Relaxed structures from a DFT study of interstitial H in amorphous In-Ga-Zn oxide (In:Ga:Zn = 1:2:1)

They can include metastable forms and reference structures, such as a clean host or a free molecule. Learned potentials proposed many of the starting structures, and made any amorphous part.

A periodic cell (Ga36HIn18O99Zn18, charge -1), relaxed in HSE06:
172
Lattice="12.8828 0 0 0 12.8828 0 0 0 12.8828" pbc="T T T"
O 11.284 0.105 0.043
O 3.649 5.687 0.215
O 3.305 2.715 0.533
Ga 1.111 9.232 0.614
Zn 4.812 1.445 0.819
O 12.792 5.187 0.823
O 9.369 6.881 0.839
Ga 4.604 7.21 0.826
In 1.745 6.329 1.025
O 6.389 6.653 1.101
O 10.223 10.147 1.128
In 8.152 10.485 1.107
In 10.945 8.194 1.222
O 8.795 1.879 1.32
Ga 9.294 3.682 1.319
Ga 2.26 11.989 1.348
Ga 6.223 4.749 1.433
Zn 12.216 1.028 1.549
O 2.339 10.19 1.545
O 7.053 12.216 1.611
O 3.9 12.709 1.648
O 0.217 8.08 1.751
O 3.237 7.539 1.998
Ga 5.334 11.533 1.981
O 7.896 4.597 2.099
O 0.979 0.045 2.236
O 5.966 1.844 2.32
Zn 8.149 6.905 2.342
Zn 3.307 3.688 2.396
Ga 7.602 1.022 2.501
O 10.671 3.803 2.537
Ga 12.54 4.355 2.501
O 5.308 9.756 2.514
O 1.795 4.92 2.643
O 0.056 2.561 2.785
O 4.956 4.757 2.786
O 8.028 9.045 2.782
Zn 3.456 9.221 2.899
O 11.132 0.442 3.255
O 11.033 8.04 3.333
Ga 1.429 1.517 3.409
Ga 12.802 8.547 3.546
H 5.377 12.354 3.547
O 3.109 2.155 3.561
Zn 4.785 1.105 3.822
Zn 12.616 11.951 3.837
Ga 6.434 9.037 3.881
O 12.356 5.394 4.025
O 8.824 6.342 4.016
O 0.517 10.207 3.988
O 10.719 10.806 4.047
O 8.119 12.823 3.951
In 10.614 2.315 4.053
O 8.492 2.536 4.145
Zn 8.211 4.421 4.188
Ga 5.157 5.714 4.352
O 5.382 7.551 4.36
In 9.578 9.158 4.442
Ga 9.839 12.31 4.412
In 1.525 5.719 4.544
Zn 10.725 6.176 4.616
O 1.026 7.691 4.745
O 0.818 0.582 4.847
O 3.347 9.571 4.843
O 5.958 10.432 5.06
O 6.641 5.112 5.311
O 3.543 5.833 5.338
O 7.741 8.704 5.407
O 3.823 12.661 5.489
O 5.648 1.889 5.574
O 9.988 0.739 5.738
In 7.769 1.141 5.704
Ga 4.311 10.915 5.683
O 1.442 4.021 5.765
In 1.383 9.541 5.821
O 11.386 2.925 5.879
In 8.186 6.706 6.048
O 10.281 7.733 5.952
Ga 2.067 0.249 6.127
O 9.418 4.961 6.087
In 4.013 7.813 6.086
O 9.03 11.103 6.096
Ga 7.268 10.665 6.291
Zn 6.397 3.555 6.525
O 1.453 11.51 6.632
Ga 0.019 3.515 6.754
O 6.549 12.479 6.798
Ga 4.881 0.752 6.859
In 3.1 3.584 6.867
Ga 11.291 1.19 7.03
O 3.03 1.508 7.126
O 12.555 9.385 7.054
O 7.824 2.504 7.294
O 2.64 8.749 7.327
O 0.222 1.744 7.419
Ga 10.104 3.937 7.413
Ga 11.028 8.468 7.425
O 5.39 7.26 7.52
O 4.381 10.807 7.527
O 4.884 4.068 7.552
O 11.394 12.285 7.624
O 11.918 4.713 7.771
Ga 9.76 11.417 7.771
O 7.065 9.984 7.981
O 8.035 7.077 8.136
O 10.355 2.248 8.217
In 0.087 11.096 8.15
Ga 6.638 8.287 8.404
O 10.192 9.762 8.49
O 1.87 3.851 8.567
Zn 5.24 5.592 8.607
O 5.159 0.72 8.761
Ga 3.179 10.036 8.758
O 11.132 7.341 8.906
In 5.911 11.588 8.85
O 8.748 12.453 8.91
In 8.55 1.65 9.091
O 9.451 4.51 9.121
Ga 12.06 5.809 9.225
In 1.096 1.873 9.27
O 1.827 11.221 9.26
Ga 8.326 5.881 9.509
O 0.902 6.403 9.675
Ga 2.259 5.115 9.823
O 6.683 5.155 9.887
O 3.861 5.994 9.959
O 2.851 8.605 9.975
O 5.966 8.323 10.109
O 12.824 0.089 10.23
Ga 4.441 1.529 10.242
O 0.059 9.439 10.159
O 4.396 10.722 10.194
O 12.453 2.796 10.374
In 10.921 8.846 10.39
O 2.625 1.373 10.493
Ga 1.202 8.048 10.502
O 4.59 3.337 10.598
Zn 10.343 3.543 10.595
Ga 4.284 7.665 10.588
O 6.899 11.169 10.614
Zn 8.811 11.449 10.611
O 7.395 2.212 10.661
Ga 6.412 3.677 10.937
O 11.537 5.223 10.902
O 10.101 1.655 11.015
O 8.825 6.705 11.059
O 10.515 10.709 11.102
In 0.865 11.338 11.07
Ga 11.883 1.191 11.361
O 2.033 4.332 11.47
Ga 5.926 9.751 11.556
Zn 3.968 11.837 11.717
O 5.065 0.707 11.824
In 0.056 4.001 12.031
Ga 10.248 6.072 12.12
O 11.273 7.687 12.097
Ga 3.828 4.072 12.205
Zn 6.655 12.465 12.203
O 1.52 7.859 12.331
O 4.693 8.302 12.255
Zn 2.048 1.523 12.365
O 2.19 12.331 12.391
Zn 7.718 7.377 12.523
O 7.474 9.233 12.513
O 8.574 12.122 12.454
Zn 9.317 0.973 12.626
O 9.855 4.269 12.557
O 5.823 3.998 12.711
O 0.172 1.988 12.766
O 12.875 10.545 12.818
Ga 11.07 11.177 12.779
O 5.328 11.031 12.874

A periodic cell (Ga36HIn18O99Zn18, charge -1), relaxed in r2SCAN:
172
Lattice="12.8828 0 0 0 12.8828 0 0 0 12.8828" pbc="T T T"
O 3.775 5.739 0.227
O 0.027 10.371 0.183
Ga 11.061 11.116 0.181
O 3.412 2.674 0.553
Zn 4.878 1.307 0.809
O 12.725 5.244 0.808
Ga 1.241 9.189 0.81
O 9.444 6.809 0.901
In 1.807 6.247 0.996
Ga 4.658 7.355 0.957
O 9.554 12.083 1.037
In 8.412 10.182 1.131
O 8.634 2.042 1.204
O 6.442 6.71 1.153
O 10.419 9.698 1.178
Zn 12.389 0.929 1.318
Ga 9.245 3.805 1.279
In 11.234 7.858 1.317
Ga 2.407 12.046 1.434
Ga 6.215 4.84 1.472
Ga 5.199 10.991 1.47
O 2.47 10.23 1.687
O 6.927 11.579 1.747
O 4.166 12.499 1.776
O 0.397 8.014 1.994
O 1.241 0.353 2.1
O 3.201 7.495 2.07
O 7.843 4.591 2.239
O 5.226 9.359 2.302
O 5.813 1.78 2.44
Zn 3.305 3.686 2.374
Zn 8.247 6.888 2.418
O 10.63 3.898 2.483
Ga 12.504 4.446 2.504
O 1.777 4.903 2.622
H 7.203 12.054 2.582
Ga 7.609 1.749 2.692
O 11.243 0.621 2.848
O 4.918 4.779 2.793
O 8.07 8.934 2.826
Ga 9.772 12.404 2.866
O 12.844 2.73 3.093
Zn 3.384 9.097 3.08
O 8.105 0.088 3.513
Ga 1.34 1.602 3.482
O 11.107 8.106 3.507
O 2.983 2.352 3.722
Ga 12.876 8.592 3.74
Ga 6.434 8.996 3.802
O 10.551 11.053 3.796
Zn 4.575 1.22 3.896
In 10.817 2.352 4.029
O 12.373 5.576 3.983
O 8.49 2.593 4.123
O 8.904 6.382 4.105
Zn 12.267 11.977 4.234
O 0.39 10.296 4.254
Zn 8.332 4.496 4.354
Ga 5.147 5.708 4.373
O 5.338 7.561 4.369
In 1.544 5.775 4.519
In 9.651 9.322 4.55
Zn 10.794 6.366 4.675
O 6.059 10.653 4.713
O 3.457 12.603 4.677
O 0.625 0.559 4.839
O 1.189 7.784 4.926
O 3.421 9.627 4.932
O 6.614 5.077 5.293
O 3.543 5.811 5.393
O 7.655 8.718 5.364
Ga 4.396 11.177 5.363
O 10.201 0.797 5.477
O 5.649 1.655 5.548
In 8.068 0.928 5.591
O 1.368 4.12 5.788
Ga 2.077 0.194 5.929
O 11.29 3.133 5.921
In 1.432 9.688 6.017
In 8.216 6.795 6.118
O 10.305 7.837 6.081
In 4.048 7.85 6.117
O 9.293 4.998 6.206
Ga 7.319 10.551 6.158
O 9.162 10.713 6.198
Zn 6.362 3.437 6.349
Ga 12.846 3.604 6.801
In 3.082 3.66 6.782
O 1.477 11.634 6.829
O 7.114 12.36 6.782
O 3.015 1.498 6.948
Ga 4.815 0.836 6.987
Ga 11.229 1.232 6.985
O 7.843 2.465 7.05
O 4.483 11.877 7.073
O 12.637 9.46 7.299
O 0.153 1.816 7.372
O 2.925 9.056 7.437
Ga 10.078 3.958 7.474
O 5.349 7.041 7.493
O 11.335 12.313 7.538
O 4.918 3.872 7.552
Ga 11.065 8.549 7.595
O 6.444 9.851 7.642
Ga 9.75 11.401 7.796
O 11.869 4.768 7.851
O 10.245 2.22 8.241
O 8.022 7.251 8.18
Ga 6.452 8.211 8.379
In 0.042 11.297 8.365
O 1.924 3.857 8.566
Zn 5.203 5.416 8.638
O 10.2 9.826 8.675
In 6.03 11.651 8.664
O 5.471 0.94 8.787
In 8.297 1.609 8.852
O 11.066 7.363 9.037
Ga 3.028 10.022 9.006
O 8.776 12.468 8.975
In 1.161 1.818 9.173
O 9.393 4.595 9.156
Ga 11.931 5.789 9.356
Ga 8.342 6.027 9.521
O 1.754 11.202 9.555
Ga 2.191 5.116 9.868
O 3.806 5.988 9.92
O 0.789 6.379 9.859
O 4.411 10.885 9.861
O 12.784 0.057 10.01
O 6.67 5.356 9.978
O 5.797 8.328 10.074
Ga 4.511 1.633 10.222
O 2.71 8.584 10.165
O 12.602 2.725 10.341
O 2.707 1.358 10.448
O 12.767 9.483 10.379
O 6.967 11.039 10.453
O 7.72 2.571 10.576
O 4.698 3.417 10.624
In 10.723 8.863 10.585
Ga 4.165 7.6 10.704
Ga 1.001 8.067 10.699
Zn 9.741 3.431 10.76
Zn 8.792 11.739 10.787
Ga 6.51 3.836 11.004
O 11.382 5.041 10.957
O 8.897 6.946 11.031
Ga 11.91 1.2 11.259
In 0.631 11.429 11.35
Ga 6.038 9.664 11.436
Zn 3.865 11.914 11.405
O 10.174 1.68 11.458
O 10.206 10.674 11.452
O 2.073 4.356 11.556
O 5.068 0.711 11.768
Zn 6.733 12.543 11.927
In 0.029 4 11.989
Ga 10.227 6.071 12.091
O 11.422 7.537 12.109
Ga 3.896 4.093 12.254
O 4.71 8.328 12.297
Zn 2.087 1.549 12.367
O 2.272 12.352 12.449
O 9.358 4.439 12.463
O 1.549 7.83 12.47
O 7.489 9.178 12.5
O 5.282 11.023 12.521
Zn 8.828 0.785 12.58
Zn 7.76 7.309 12.597
O 11.991 12.671 12.587
O 0.251 2.081 12.808
O 5.899 4 12.771

A periodic cell (Ga36HIn18O99Zn18, charge -1), relaxed in HSE06:
172
Lattice="12.8828 0 0 0 12.8828 0 0 0 12.8828" pbc="T T T"
O 3.728 5.723 0.197
O 0.014 10.378 0.158
Ga 11.049 11.128 0.177
O 3.398 2.665 0.537
Zn 4.862 1.305 0.799
O 12.759 5.221 0.814
Ga 1.223 9.195 0.785
O 9.463 6.812 0.931
Ga 4.637 7.297 0.914
In 1.796 6.253 1.003
O 9.547 12.09 1.047
O 6.42 6.701 1.136
O 8.633 2.063 1.237
O 10.416 9.733 1.204
In 8.412 10.176 1.156
Zn 12.389 0.926 1.317
Ga 9.262 3.813 1.326
In 11.217 7.901 1.306
Ga 2.4 12.034 1.411
Ga 6.226 4.837 1.453
Ga 5.216 11.001 1.467
O 2.44 10.225 1.679
O 4.158 12.489 1.737
O 6.943 11.567 1.774
O 3.207 7.491 2.045
O 0.372 8.034 1.975
O 1.243 0.344 2.085
O 7.854 4.642 2.235
O 5.235 9.399 2.331
O 5.818 1.768 2.426
Zn 3.302 3.687 2.364
O 10.653 3.901 2.514
Ga 12.533 4.439 2.51
Zn 8.293 6.824 2.47
O 1.788 4.917 2.631
H 7.215 12.06 2.594
Ga 7.603 1.755 2.715
O 4.902 4.8 2.739
O 8.083 8.898 2.829
O 11.237 0.643 2.855
Ga 9.772 12.427 2.868
Zn 3.401 9.1 3.047
O 12.856 2.729 3.108
O 8.108 0.097 3.526
Ga 1.344 1.591 3.465
O 11.11 8.157 3.5
O 2.982 2.338 3.698
Ga 0.004 8.624 3.717
Ga 6.456 8.986 3.8
O 10.543 11.082 3.808
Zn 4.58 1.223 3.891
In 10.811 2.368 4.038
O 12.412 5.59 3.966
O 8.486 2.597 4.136
O 8.962 6.334 4.176
Zn 12.277 11.984 4.23
Ga 5.13 5.705 4.337
O 0.399 10.309 4.258
O 5.391 7.553 4.374
Zn 8.295 4.484 4.467
In 1.563 5.799 4.517
Zn 10.859 6.438 4.585
In 9.669 9.358 4.559
O 3.486 12.566 4.64
O 6.093 10.62 4.737
O 0.653 0.552 4.829
O 1.161 7.796 4.91
O 3.439 9.604 4.919
O 6.526 4.974 5.235
O 3.535 5.88 5.348
Ga 4.421 11.148 5.341
O 7.72 8.716 5.372
O 10.194 0.837 5.491
O 5.652 1.607 5.536
In 8.06 0.921 5.609
O 1.368 4.177 5.823
Ga 2.117 0.158 5.879
O 11.251 3.212 5.902
In 1.453 9.67 6.004
In 4.083 7.851 6.102
O 10.371 7.851 6.091
In 8.365 6.865 6.184
Ga 7.346 10.541 6.177
O 9.19 10.709 6.218
Zn 6.326 3.406 6.359
O 9.08 4.945 6.366
In 3.033 3.603 6.816
Ga 12.809 3.649 6.772
O 1.512 11.619 6.797
O 7.136 12.335 6.801
O 3.022 1.471 6.898
Ga 4.817 0.812 6.976
Ga 11.215 1.261 6.993
O 4.493 11.856 7.04
O 7.757 2.378 7.093
O 12.673 9.487 7.302
O 0.118 1.874 7.371
O 2.938 9.044 7.418
O 4.862 3.871 7.534
Ga 10.073 3.99 7.531
O 5.349 7.058 7.503
O 11.353 12.34 7.526
Ga 11.118 8.575 7.611
O 6.463 9.838 7.646
Ga 9.779 11.415 7.803
O 11.851 4.801 7.855
O 10.223 2.242 8.229
O 8.041 7.267 8.228
In 0.074 11.343 8.313
Ga 6.463 8.206 8.387
O 1.901 3.845 8.586
Zn 5.183 5.418 8.603
In 5.998 11.628 8.649
O 10.247 9.848 8.679
O 5.413 0.904 8.783
In 8.314 1.597 8.876
O 11.088 7.391 9.047
Ga 3.013 10.015 8.983
O 8.827 12.48 8.984
In 1.09 1.857 9.191
O 9.43 4.611 9.23
Ga 11.938 5.811 9.368
Ga 8.323 6.009 9.547
O 1.732 11.186 9.533
O 0.808 6.393 9.832
O 4.385 10.888 9.832
Ga 2.191 5.119 9.865
O 6.651 5.321 9.936
O 3.803 5.986 9.915
O 12.775 0.063 10.013
O 5.808 8.333 10.077
Ga 4.459 1.61 10.206
O 2.725 8.583 10.153
O 2.655 1.369 10.422
O 12.535 2.729 10.358
O 12.796 9.471 10.396
O 6.95 11.038 10.432
O 7.709 2.582 10.566
O 4.673 3.387 10.623
In 10.772 8.889 10.582
Ga 4.178 7.601 10.682
Ga 1.029 8.061 10.692
Zn 9.719 3.417 10.809
Zn 8.786 11.713 10.772
Ga 6.473 3.82 10.978
O 11.437 5.098 10.983
O 8.858 6.884 11.078
Ga 11.883 1.19 11.268
In 0.617 11.426 11.325
O 10.139 1.635 11.434
Ga 6.063 9.652 11.444
Zn 3.867 11.88 11.408
O 2.054 4.331 11.531
O 10.202 10.664 11.459
O 5.027 0.695 11.748
Zn 6.709 12.548 11.895
In 0.025 3.995 11.994
Ga 10.234 6.075 12.101
O 11.385 7.57 12.12
Ga 3.873 4.077 12.24
Zn 2.069 1.535 12.348
O 4.72 8.303 12.283
O 2.256 12.328 12.428
O 9.465 4.414 12.515
O 1.54 7.826 12.469
O 7.51 9.189 12.511
O 5.288 11.001 12.518
Zn 8.814 0.787 12.618
Zn 7.762 7.314 12.64
O 11.981 12.672 12.59
O 5.887 4.016 12.748
O 0.236 2.078 12.796

A periodic cell (Ga36In18O99Zn18), relaxed in r2SCAN:
171
Lattice="12.8828 0 0 0 12.8828 0 0 0 12.8828" pbc="T T T"
Zn 9.506 0.904 0.042
O 12.858 10.356 0.228
Ga 11.054 11.078 0.213
O 3.702 5.65 0.285
O 3.386 2.667 0.568
O 12.757 5.2 0.81
Ga 1.226 9.195 0.848
Zn 4.866 1.353 0.864
O 9.417 6.779 0.921
Ga 4.639 7.201 0.922
O 9.577 12.124 1.014
In 1.769 6.286 1.056
In 8.292 10.253 1.145
O 6.914 11.838 1.061
O 8.615 2.082 1.228
O 6.449 6.681 1.182
O 10.29 9.697 1.158
Zn 12.431 0.934 1.33
Ga 9.256 3.844 1.341
In 11.17 7.885 1.375
Ga 5.244 11.091 1.406
Ga 2.419 12.054 1.445
Ga 6.231 4.795 1.5
O 2.418 10.25 1.736
O 4.165 12.546 1.78
O 0.383 7.998 2.012
O 1.253 0.362 2.12
O 3.247 7.534 2.055
O 7.854 4.606 2.274
Zn 3.297 3.717 2.394
Zn 8.199 6.925 2.43
O 5.306 9.559 2.375
O 5.822 1.84 2.47
O 10.643 3.925 2.532
Ga 12.524 4.454 2.533
Ga 7.606 1.651 2.71
O 1.775 4.931 2.667
O 11.19 0.669 2.787
O 4.926 4.789 2.812
O 8.063 9.016 2.846
Ga 9.764 12.398 2.91
Zn 3.466 9.153 3.043
O 12.858 2.721 3.085
O 8.123 0.047 3.543
Ga 1.356 1.606 3.506
O 11.106 8.097 3.528
O 2.991 2.371 3.743
O 10.611 11.037 3.742
Ga 12.881 8.558 3.775
Zn 4.589 1.245 3.916
Ga 6.447 9.052 3.855
In 10.842 2.356 4.045
O 12.374 5.584 4.012
O 8.509 2.583 4.113
O 8.889 6.424 4.101
Zn 8.354 4.5 4.338
O 5.353 7.586 4.345
O 0.381 10.266 4.298
Zn 12.289 11.957 4.263
Ga 5.18 5.729 4.381
In 9.665 9.329 4.547
In 1.542 5.769 4.572
O 3.472 12.632 4.715
Zn 10.775 6.312 4.75
O 6.061 10.664 4.808
O 0.632 0.546 4.853
O 3.42 9.638 4.927
O 1.19 7.77 4.976
O 6.654 5.108 5.311
O 3.572 5.818 5.404
O 7.672 8.749 5.402
Ga 4.385 11.185 5.389
O 10.265 0.778 5.476
In 8.132 0.945 5.577
O 5.644 1.698 5.568
O 1.401 4.079 5.781
Ga 2.085 0.21 5.959
O 11.346 3.104 5.957
In 1.436 9.683 6.041
In 8.216 6.798 6.111
In 4.052 7.86 6.089
O 10.316 7.875 6.102
O 9.205 10.792 6.128
O 9.413 5.041 6.155
Ga 7.361 10.621 6.176
Zn 6.401 3.439 6.339
In 3.14 3.641 6.746
O 7.125 12.438 6.772
Ga 0.026 3.589 6.852
O 1.536 11.632 6.867
Ga 4.86 0.818 6.991
Ga 11.283 1.241 6.989
O 3.047 1.483 7.003
O 7.922 2.514 7.029
O 4.536 11.862 7.105
O 0.215 1.786 7.389
O 2.949 9.053 7.437
O 12.638 9.496 7.353
O 4.961 3.893 7.537
Ga 10.109 3.944 7.454
O 5.411 7.118 7.462
Ga 11.061 8.577 7.62
O 11.39 12.324 7.565
Ga 9.81 11.417 7.728
O 6.749 9.949 7.798
O 11.904 4.765 7.859
O 8.06 7.222 8.183
O 10.276 2.203 8.252
Ga 6.536 8.257 8.358
In 0.115 11.324 8.398
O 1.946 3.842 8.517
Zn 5.276 5.452 8.574
O 10.153 9.852 8.712
In 6.115 11.715 8.703
O 5.554 0.961 8.8
In 8.314 1.613 8.83
O 8.748 12.43 8.921
O 11.1 7.367 9.047
Ga 3.095 10.025 8.99
O 9.399 4.568 9.138
In 1.275 1.807 9.16
Ga 11.974 5.789 9.356
Ga 8.372 6.011 9.532
O 1.826 11.177 9.632
Ga 2.226 5.09 9.824
O 3.84 5.958 9.837
O 4.484 10.922 9.804
O 0.836 6.372 9.871
O 12.846 0.024 10.025
O 6.691 5.351 9.983
O 5.808 8.402 10.022
O 2.786 8.585 10.163
Ga 4.592 1.61 10.252
O 12.682 2.715 10.301
O 12.821 9.453 10.413
Zn 8.892 11.282 10.447
O 2.791 1.259 10.453
O 7.733 2.541 10.583
O 4.719 3.398 10.629
Ga 4.226 7.548 10.618
In 10.809 8.781 10.628
Ga 1.094 8.058 10.708
O 6.997 11.198 10.652
Zn 9.729 3.42 10.751
O 11.408 5.035 10.948
Ga 6.524 3.825 11.005
O 8.934 6.912 11.052
Ga 11.994 1.206 11.22
Zn 3.696 11.914 11.275
O 10.213 1.624 11.357
O 10.279 10.62 11.442
In 0.601 11.388 11.385
O 2.11 4.278 11.482
Ga 5.949 9.607 11.492
O 5.115 0.739 11.835
In 0.07 4.002 11.966
Ga 10.257 6.037 12.128
Zn 6.456 12.31 12.126
O 11.445 7.501 12.189
O 4.811 8.112 12.248
Ga 3.891 4.053 12.251
Zn 2.101 1.536 12.371
O 9.448 4.378 12.496
O 1.579 7.856 12.496
O 7.469 9.178 12.469
O 4.901 10.827 12.464
O 2.21 12.363 12.467
Zn 7.768 7.313 12.606
O 11.923 12.679 12.597
O 0.241 2.057 12.765
O 5.902 4.008 12.774
